Relaxed point defects in In2AlP3 (I-4m2)

Each is one defect in a periodic cell, named by the atoms that it adds and removes. Nearby atoms may have rearranged, and its site needn't be the most stable one. Unless it was free, the lattice is the bulk crystal's, which may come from another functional.

Mn in place of one In atom (Al9In17MnP27, charge -4, atomic moments summing to 3.1 μB), loosely relaxed in r2SCAN:
54
Lattice="12.2037 0 0 0 12.2037 0 6.1018 6.1018 8.652" pbc="T T T"
Al 0.043 0.024 0.018
P 10.189 4.032 1.225
P 2.043 4.06 1.227
P 10.202 8.122 1.243
P 6.116 4.037 1.258
P 2.071 8.147 1.256
P 6.12 8.137 1.261
P 2.053 12.207 1.307
P 6.104 12.19 1.266
P 10.187 12.212 1.258
In 6.103 2.017 2.825
In 2.014 6.102 2.766
In 6.102 6.086 2.786
In 10.186 6.077 2.761
In 6.097 10.168 2.83
In 10.211 10.162 2.801
In 14.156 10.158 2.848
In 10.301 2.045 2.854
In 14.125 2.069 2.864
P 4.059 6.105 4.314
P 8.147 6.098 4.301
P 12.196 6.08 4.311
P 4.044 10.218 4.334
P 8.16 10.214 4.328
P 4.042 14.221 4.306
P 8.174 14.244 4.306
P 12.161 10.306 4.376
P 12.214 13.987 4.49
In 8.132 8.142 5.823
In 12.19 8.182 5.765
In 16.235 8.162 5.831
In 12.187 16.157 5.773
In 16.241 16.246 5.836
In 8.137 16.264 5.847
Mn 12.153 12.139 5.936
In 16.21 12.245 5.907
In 8.207 12.251 5.892
P 14.117 12.242 7.334
P 6.087 8.143 7.364
P 10.166 8.148 7.365
P 14.203 8.155 7.39
P 6.12 12.214 7.382
P 10.252 12.212 7.367
P 6.086 16.302 7.374
P 10.172 16.286 7.378
P 14.199 16.278 7.38
Al 10.163 6.12 8.639
Al 14.245 6.114 8.648
Al 6.131 10.193 8.625
Al 10.187 10.212 8.617
Al 14.255 10.241 8.613
Al 10.194 14.219 8.6
Al 14.257 14.22 8.616
Al 6.156 14.256 8.637

Mn in place of one In atom (Al9In17MnP27, charge -3, atomic moments summing to 3.5 μB), loosely relaxed in r2SCAN:
54
Lattice="12.2037 0 0 0 12.2037 0 6.1018 6.1018 8.652" pbc="T T T"
Al 0.027 0.027 0.001
Al 0.033 8.15 0.003
P 10.189 4.032 1.241
P 2.044 4.053 1.235
P 6.12 4.046 1.257
P 6.125 8.13 1.265
P 10.189 8.139 1.254
P 2.069 8.167 1.269
P 2.052 12.209 1.276
P 6.12 12.184 1.267
P 10.194 12.199 1.266
In 6.114 2.021 2.813
In 14.158 2.051 2.849
In 2.013 6.101 2.758
In 6.09 6.085 2.79
In 10.192 6.088 2.765
In 6.076 10.149 2.826
In 10.219 10.158 2.822
In 14.157 10.186 2.846
In 10.293 2.029 2.859
P 4.049 6.107 4.31
P 8.147 6.095 4.307
P 12.204 6.08 4.311
P 4.04 10.201 4.346
P 8.141 10.182 4.321
P 4.059 14.232 4.312
P 8.167 14.226 4.314
P 12.177 10.31 4.39
P 12.243 13.986 4.468
In 8.14 8.132 5.838
In 16.225 8.147 5.841
In 12.188 8.183 5.76
In 12.203 16.153 5.76
In 8.143 16.258 5.84
In 16.243 16.26 5.841
In 8.181 12.206 5.876
Mn 12.136 12.166 5.918
In 16.189 12.247 5.897
P 14.117 12.239 7.338
P 6.085 8.166 7.363
P 10.179 8.154 7.379
P 14.192 8.164 7.387
P 6.102 12.229 7.365
P 10.217 12.221 7.368
P 6.093 16.296 7.371
P 10.189 16.282 7.369
P 14.204 16.284 7.385
Al 10.179 6.109 8.634
Al 14.263 6.122 8.642
Al 6.13 10.221 8.632
Al 10.183 10.22 8.621
Al 14.262 10.239 8.616
Al 10.202 14.225 8.616
Al 14.254 14.224 8.608

Mn in place of one In atom (Al9In17MnP27, charge -1, atomic moments summing to 4.4 μB), relaxed in r2SCAN:
54
Lattice="12.2037 0 0 0 12.2037 0 6.1018 6.1018 8.652" pbc="T T T"
P 6.125 4.041 1.276
P 2.064 4.057 1.259
P 10.201 4.052 1.267
P 2.059 8.131 1.269
P 6.124 8.118 1.274
P 10.203 8.134 1.278
P 2.054 12.189 1.264
P 6.12 12.182 1.266
P 10.19 12.188 1.26
In 1.998 2.023 2.814
In 6.088 2.006 2.812
In 10.195 2.013 2.819
In 2.016 6.089 2.795
In 6.091 6.08 2.803
In 10.17 6.088 2.799
In 6.084 10.147 2.81
In 10.198 10.163 2.834
In 14.185 10.156 2.832
P 4.058 6.103 4.321
P 8.135 6.099 4.319
P 12.2 6.118 4.327
P 4.056 10.175 4.326
P 8.13 10.172 4.316
P 4.056 14.231 4.323
P 8.137 14.228 4.315
P 12.194 10.283 4.395
P 12.203 14.164 4.359
In 8.122 8.135 5.834
In 16.244 8.137 5.84
In 12.184 8.184 5.817
In 12.186 16.237 5.807
In 8.122 16.256 5.833
In 16.246 16.262 5.836
In 8.172 12.194 5.859
Mn 12.22 12.237 5.855
In 16.216 12.199 5.867
P 10.25 12.219 7.32
P 6.085 8.163 7.37
P 10.155 8.158 7.374
P 14.215 8.161 7.382
P 6.097 12.23 7.362
P 14.158 12.223 7.356
P 6.086 16.292 7.368
P 10.158 16.285 7.368
P 14.215 16.281 7.374
Al 6.122 6.123 8.644
Al 10.186 6.114 8.64
Al 14.253 6.113 8.641
Al 6.13 10.201 8.642
Al 10.201 10.215 8.624
Al 14.256 10.212 8.641
Al 10.193 14.222 8.626
Al 14.263 14.231 8.645
Al 6.127 14.253 8.649

Mn in place of one In atom (Al9In17MnP27, charge +1, atomic moments summing to 3.1 μB), relaxed in r2SCAN:
54
Lattice="12.2037 0 0 0 12.2037 0 6.1018 6.1018 8.652" pbc="T T T"
Al 8.115 4.052 0.001
Al 4.093 8.161 0.006
Al 8.117 8.154 -0.001
P 2.069 12.183 1.248
P 2.05 4.06 1.269
P 6.115 4.056 1.294
P 10.189 4.068 1.272
P 2.046 8.114 1.257
P 6.115 8.125 1.292
P 10.185 8.12 1.263
P 6.129 12.193 1.277
P 10.194 12.186 1.253
In 2.012 1.991 2.792
In 6.082 2.012 2.822
In 10.148 1.994 2.799
In 2.024 6.088 2.807
In 6.09 6.09 2.829
In 10.157 6.095 2.817
In 2.028 10.146 2.782
In 6.111 10.159 2.818
In 10.201 10.166 2.808
P 4.053 6.096 4.33
P 8.134 6.116 4.333
P 12.203 6.107 4.329
P 4.064 10.162 4.31
P 8.173 10.184 4.321
P 4.043 14.223 4.327
P 8.139 14.244 4.33
P 12.259 10.344 4.37
P 12.194 14.103 4.376
In 8.128 8.147 5.841
In 16.263 8.129 5.834
In 12.193 8.18 5.838
In 8.177 12.205 5.838
Mn 12.194 12.204 5.838
In 16.207 12.177 5.83
In 8.117 16.278 5.845
In 16.247 16.257 5.839
In 12.169 16.224 5.851
P 14.103 12.207 7.33
P 10.31 12.264 7.33
P 14.226 8.149 7.365
P 6.094 8.159 7.369
P 10.169 8.181 7.371
P 6.092 12.229 7.354
P 6.082 16.292 7.37
P 10.15 16.297 7.383
P 14.212 16.282 7.37
Al 6.129 6.121 8.635
Al 10.207 6.132 8.637
Al 14.245 6.109 8.64
Al 6.119 10.189 8.634
Al 10.21 10.204 8.644
Al 6.113 14.257 8.639

Ca in place of one In atom (Al9CaIn17P27, charge -1), loosely relaxed in r2SCAN:
54
Lattice="12.2037 0 0 0 12.2037 0 6.1018 6.1018 8.652" pbc="T T T"
Al 0.017 0.014 0.003
Al 8.149 0.008 0.001
Al 0.027 4.086 0.001
Al 4.079 4.098 0.013
Al 8.173 4.083 0.038
Al 4.055 8.134 0.03
Al 0.022 8.156 0.014
Al 8.187 8.147 0.052
P 6.123 4.029 1.291
P 2.065 4.059 1.264
P 10.199 4.053 1.272
P 2.041 8.137 1.298
P 6.119 8.116 1.29
P 10.212 8.14 1.303
P 2.057 12.181 1.27
P 6.117 12.172 1.281
P 10.184 12.179 1.268
In 2.038 2.038 2.771
In 6.092 1.996 2.831
In 10.162 2.032 2.78
In 2.021 6.082 2.807
In 6.098 6.071 2.815
In 10.179 6.084 2.809
In 6.079 10.14 2.832
In 10.175 10.147 2.828
In 14.196 10.143 2.827
P 12.205 14.416 4.176
P 4.064 6.088 4.334
P 8.144 6.087 4.331
P 12.207 6.146 4.336
P 4.049 10.171 4.344
P 8.125 10.167 4.335
P 12.186 10.153 4.299
P 4.054 14.21 4.335
P 8.144 14.212 4.327
In 8.126 8.124 5.847
In 12.183 8.177 5.83
In 8.128 16.244 5.842
In 16.243 16.246 5.846
In 12.185 16.304 5.816
In 16.239 8.124 5.851
In 8.126 12.184 5.879
In 16.249 12.185 5.892
Ca 12.225 12.354 5.88
P 6.085 8.152 7.378
P 10.158 8.157 7.39
P 14.212 8.156 7.396
P 6.093 12.229 7.391
P 6.087 16.288 7.374
P 10.163 16.277 7.383
P 14.212 16.275 7.389
P 10.047 12.218 7.491
P 14.345 12.217 7.533
Al 10.186 6.111 8.647

Ca in place of one In atom (Al9CaIn17P27, charge +1), loosely relaxed in r2SCAN:
54
Lattice="12.2037 0 0 0 12.2037 0 6.1018 6.1018 8.652" pbc="T T T"
Al 8.187 4.045 0.04
Al 4.08 4.07 0.039
Al 12.217 8.197 0.068
Al 8.308 8.148 0.169
Al 3.914 8.167 0.188
P 2.078 12.152 1.11
P 10.141 12.156 1.091
P 6.116 12.131 1.2
P 2.041 4.021 1.281
P 6.136 3.983 1.256
P 10.226 4.034 1.276
P 6.123 8.085 1.266
P 1.932 8.273 1.504
P 10.293 8.268 1.491
In 10.073 1.953 2.639
In 2.128 1.946 2.655
In 6.113 6.027 2.777
In 2.078 6.074 2.774
In 10.133 6.08 2.78
In 6.095 10.138 2.797
In 6.102 14.146 2.775
In 10.243 10.412 2.94
In 14.134 10.404 2.961
P 12.2 13.721 3.947
P 12.213 5.94 4.265
P 4.088 6.049 4.298
P 8.136 6.06 4.313
P 4.066 10.193 4.342
P 8.134 10.198 4.34
P 4.065 14.148 4.278
P 8.149 14.161 4.274
P 12.183 11.45 4.374
In 12.161 16.062 5.7
In 4.086 8.103 5.763
In 8.1 8.116 5.773
In 8.095 16.189 5.782
In 16.269 16.185 5.774
In 8.089 12.195 5.891
In 16.303 12.184 5.897
In 12.184 7.723 6.055
Ca 12.188 13.069 6.713
P 14.275 8.122 7.333
P 6.091 8.179 7.326
P 14.207 16.126 7.29
P 10.148 16.159 7.315
P 6.079 16.257 7.326
P 10.112 8.145 7.353
P 6.098 12.274 7.441
P 14.51 12.207 7.639
P 9.851 12.236 7.672
Al 6.117 6.117 8.535
Al 14.205 18.205 8.54
Al 6.134 10.197 8.626
Al 10.211 18.237 8.561

Ca in place of one In atom (Al9CaIn17P27, charge +3), loosely relaxed in r2SCAN:
54
Lattice="12.2037 0 0 0 12.2037 0 6.1018 6.1018 8.652" pbc="T T T"
Al 0.112 4.03 0.075
Al 3.815 3.985 0.068
Al 8.349 8.173 0.056
Al 3.768 8.284 0.204
Al 12.304 8.277 0.181
P 6.066 4.171 0.993
P 6.072 8.035 1.073
P 6.122 12.188 1.107
P 10.17 12.2 1.095
P 2.08 12.181 1.219
P 10.256 4.074 1.255
P 1.988 3.969 1.519
P 10.305 8.216 1.454
P 1.927 8.304 1.688
In 6.112 2.076 2.549
In 10.232 1.98 2.643
In 6.089 10.123 2.594
In 6.057 6.076 2.72
In 10.16 6.073 2.826
In 10.309 10.379 2.841
In 2.105 14.08 2.883
In 14.207 6.084 2.954
In 14.154 10.452 3.075
P 8.134 10.084 4.126
P 8.148 14.368 4.08
P 8.083 6.075 4.242
P 12.18 13.608 4.203
P 4.109 6.073 4.321
P 4.184 10.167 4.285
P 4.229 14.271 4.256
P 12.146 5.798 4.403
P 12.132 11.337 4.483
In 8.097 12.235 5.323
In 8.053 8.106 5.724
In 4.248 12.221 5.697
In 4.132 8.119 5.78
In 16.311 16.248 5.837
In 8.069 16.258 5.779
In 12.154 15.854 5.895
In 12.153 7.666 6.096
Ca 11.949 12.29 7.141
P 10.038 8.148 7.322
P 14.281 8.177 7.28
P 14.251 16.195 7.317
P 6.121 8.189 7.351
P 14.684 12.278 7.446
P 10.075 16.205 7.352
P 6.118 16.277 7.384
P 6.771 12.282 7.649
P 9.087 12.266 7.726
Al 14.255 6.079 8.511
Al 6.155 6.138 8.587
Al 10.15 6.074 8.577
Al 14.387 10.213 8.572

Ca in place of one In atom (Al9CaIn17P27, atomic moments summing to 0.5 μB), loosely relaxed in r2SCAN:
54
Lattice="12.2037 0 0 0 12.2037 0 6.1018 6.1018 8.652" pbc="T T T"
Al 0.022 4.061 0
Al 0.022 8.135 0.025
Al 4.071 8.11 0.014
Al 8.128 3.989 0.067
Al 8.192 8.136 0.103
P 2.081 4.09 1.231
P 6.098 4.004 1.318
P 10.187 4.058 1.285
P 2.053 8.125 1.29
P 6.121 8.091 1.302
P 10.229 8.144 1.344
P 6.095 12.147 1.282
P 2.038 12.167 1.253
P 10.16 12.151 1.251
In 2.043 2.035 2.707
In 10.031 1.974 2.758
In 2.015 6.082 2.81
In 6.089 6.052 2.828
In 10.157 6.082 2.836
In 6.089 10.122 2.833
In 14.187 10.133 2.83
In 6.032 14.163 2.839
In 10.206 10.164 2.875
P 12.136 14.627 4.02
P 4.05 6.064 4.337
P 8.126 6.084 4.344
P 12.202 6.213 4.338
P 4.055 10.131 4.336
P 8.133 10.157 4.339
P 8.077 14.199 4.348
P 12.217 10.309 4.373
P 3.992 14.175 4.355
In 12.179 8.26 5.838
Ca 12.475 12.64 5.835
In 8.099 16.242 5.845
In 16.231 16.227 5.845
In 12.146 4.187 5.85
In 8.118 8.123 5.852
In 16.24 8.097 5.853
In 16.309 12.128 5.881
In 8.185 12.165 5.888
P 6.076 8.135 7.382
P 14.209 8.111 7.391
P 10.152 8.161 7.384
P 6.137 12.209 7.399
P 10.212 12.229 7.379
P 14.193 16.226 7.38
P 6.062 16.261 7.381
P 10.13 16.275 7.387
P 14.454 12.155 7.617
Al 6.101 6.101 8.644
Al 10.175 6.113 8.643
Al 10.209 10.221 8.623
Al 14.218 18.27 8.648

Ca in place of one In atom (Al9CaIn17P27, charge +2, atomic moments summing to 0.5 μB), loosely relaxed in r2SCAN:
54
Lattice="12.2037 0 0 0 12.2037 0 6.1018 6.1018 8.652" pbc="T T T"
Al 8.232 4.039 0.012
Al 4.005 4.065 0.019
Al 12.215 8.212 0.078
Al 3.88 8.215 0.182
Al 8.345 8.218 0.173
P 6.127 4.072 1.148
P 2.056 12.169 1.138
P 10.155 12.172 1.122
P 6.128 8.07 1.196
P 6.118 12.164 1.165
P 2.002 4.018 1.312
P 10.24 4.032 1.297
P 10.31 8.248 1.52
P 1.914 8.253 1.529
In 2.077 1.943 2.703
In 6.112 2.01 2.678
In 10.129 1.951 2.685
In 6.109 10.148 2.717
In 6.103 6.048 2.763
In 2.033 6.064 2.819
In 10.148 6.062 2.825
In 10.254 10.405 2.942
In 14.138 10.399 2.958
P 12.203 13.673 4.098
P 4.103 14.216 4.222
P 8.127 14.226 4.224
P 12.198 5.844 4.328
P 4.084 6.054 4.282
P 8.115 6.065 4.301
P 4.101 10.167 4.287
P 8.118 10.177 4.294
P 12.189 11.391 4.422
In 4.104 8.101 5.747
In 4.18 12.207 5.737
In 8.041 12.22 5.747
In 8.075 8.114 5.763
In 12.152 15.956 5.815
In 4.075 16.209 5.777
In 8.076 16.212 5.789
In 12.17 7.666 6.078
Ca 12.226 12.744 6.92
P 14.285 8.139 7.302
P 6.085 8.177 7.327
P 10.083 8.151 7.341
P 10.106 16.19 7.344
P 14.239 16.164 7.31
P 6.073 16.263 7.338
P 6.113 12.276 7.442
P 14.757 12.246 7.649
P 9.682 12.266 7.662
Al 14.229 6.042 8.544
Al 6.111 6.121 8.547
Al 10.18 6.062 8.573
Al 6.125 10.183 8.625

Sr in place of one In atom (Al9In17P27Sr, charge -1), loosely relaxed in r2SCAN:
54
Lattice="12.2037 0 0 0 12.2037 0 6.1018 6.1018 8.652" pbc="T T T"
Al 4.064 4.048 0.026
Al 8.2 4.047 0.027
Al 0.028 8.138 0.008
Al 8.218 8.13 0.058
Al 4.009 8.151 0.073
P 2.063 4.011 1.277
P 6.135 4.008 1.261
P 10.214 4.029 1.26
P 6.12 8.092 1.261
P 10.231 8.138 1.317
P 2.01 8.158 1.348
P 6.126 12.148 1.263
P 2.062 12.152 1.262
P 10.192 12.15 1.252
In 10.17 2.008 2.747
In 2.052 1.997 2.766
In 6.106 6.047 2.792
In 2.031 6.055 2.789
In 10.192 6.06 2.794
In 6.08 10.118 2.813
In 10.202 10.141 2.843
In 6.102 14.182 2.808
In 14.164 10.158 2.875
P 12.211 14.465 4.109
P 4.076 6.065 4.315
P 8.151 6.064 4.311
P 12.218 6.16 4.324
P 4.056 10.146 4.335
P 8.127 10.142 4.319
P 4.069 14.184 4.32
P 8.157 14.191 4.304
P 12.17 10.215 4.368
In 12.194 4.114 5.787
In 8.133 8.098 5.833
In 16.253 8.097 5.838
In 12.19 8.183 5.822
In 8.082 12.162 5.843
In 8.132 16.221 5.825
In 16.254 16.221 5.827
In 16.268 12.161 5.869
Sr 12.109 12.513 6.085
P 6.097 8.126 7.366
P 10.161 8.127 7.381
P 14.225 8.126 7.38
P 6.082 12.21 7.384
P 14.22 16.243 7.368
P 6.095 16.264 7.359
P 10.17 16.251 7.367
P 14.446 12.19 7.575
P 9.792 12.201 7.665
Al 6.143 10.164 8.642
Al 6.129 18.295 8.643
Al 10.191 18.287 8.636
Al 14.26 18.282 8.633

Sr in place of one In atom (Al9In17P27Sr, charge +1), loosely relaxed in r2SCAN:
54
Lattice="12.2037 0 0 0 12.2037 0 6.1018 6.1018 8.652" pbc="T T T"
Al 0.092 8.201 0.009
Al 7.845 3.679 0.063
Al 8.289 8.107 0.262
P 10.058 4.487 0.945
P 2.06 4.106 1.215
P 2.004 12.159 1.23
P 10.108 12.202 1.171
P 6.149 8.029 1.29
P 2.113 8.15 1.273
P 6.031 12.087 1.267
P 5.939 3.923 1.383
P 10.333 8.289 1.392
In 9.866 2.057 2.622
In 1.873 2.044 2.652
In 6.081 6.014 2.844
In 2.027 6.106 2.779
In 6.113 10.075 2.821
In 14.154 10.142 2.831
In 10.184 6.238 2.883
In 10.29 10.327 2.935
In 5.851 14.056 2.884
P 11.928 14.541 3.94
P 4.032 6 4.341
P 8.126 6.118 4.333
P 12.233 6.215 4.329
P 4.058 10.061 4.308
P 8.17 10.201 4.312
P 7.975 14.261 4.28
P 3.784 14.061 4.423
P 12.276 10.435 4.462
In 12.059 4.143 5.735
In 16.236 8.046 5.844
In 8.12 8.171 5.836
In 12.128 8.293 5.767
In 8.366 12.236 5.808
In 8.086 16.271 5.828
In 4.288 12 5.881
In 16.205 16.163 5.85
Sr 13 12.865 5.992
P 14.145 7.935 7.314
P 10.387 12.225 7.3
P 6.302 12.307 7.327
P 14.122 16.039 7.334
P 6.068 8.196 7.363
P 10.144 8.162 7.36
P 6.047 16.302 7.354
P 10.118 16.256 7.359
P 14.918 11.83 8.064
Al 6.087 6.145 8.61
Al 10.129 6.098 8.606
Al 10.158 10.237 8.569
Al 6.189 10.268 8.551
Al 10.208 14.18 8.611
Al 14.138 18.127 8.61

Sr in place of one In atom (Al9In17P27Sr, atomic moments summing to 0.5 μB), loosely relaxed in r2SCAN:
54
Lattice="12.2037 0 0 0 12.2037 0 6.1018 6.1018 8.652" pbc="T T T"
Al 0.033 8.132 0.014
Al 8.124 3.934 0.086
Al 8.207 8.118 0.127
P 2.107 4.113 1.185
P 10.143 12.115 1.223
P 2.024 12.157 1.235
P 6.089 3.974 1.322
P 10.193 4.037 1.278
P 2.068 8.125 1.271
P 6.126 8.069 1.301
P 10.246 8.149 1.341
P 6.075 12.121 1.274
In 2.031 2.058 2.633
In 9.969 1.929 2.728
In 6.094 6.028 2.826
In 2.022 6.084 2.793
In 10.165 6.078 2.816
In 6.081 10.099 2.833
In 14.173 10.124 2.826
In 5.98 14.129 2.843
In 10.212 10.157 2.881
P 12.083 14.843 3.837
P 4.05 6.042 4.332
P 8.135 6.072 4.332
P 12.208 6.286 4.317
P 4.047 10.107 4.335
P 8.13 10.147 4.332
P 8.039 14.18 4.341
P 12.214 10.37 4.379
P 3.92 14.129 4.364
In 12.119 4.27 5.811
In 8.123 8.112 5.841
In 12.176 8.316 5.828
Sr 12.668 12.898 5.779
In 8.09 16.231 5.826
In 16.217 16.204 5.833
In 16.237 8.073 5.853
In 16.334 12.081 5.905
In 8.211 12.152 5.887
P 10.267 12.232 7.331
P 6.08 8.128 7.371
P 14.199 8.08 7.382
P 10.154 8.158 7.375
P 6.162 12.204 7.393
P 6.051 16.249 7.362
P 14.161 16.179 7.352
P 10.126 16.266 7.361
P 14.531 12.108 7.706
Al 6.089 6.091 8.623
Al 10.164 6.103 8.626
Al 6.133 10.159 8.64
Al 10.233 10.234 8.59
Al 10.187 14.198 8.643
Al 14.193 18.233 8.63
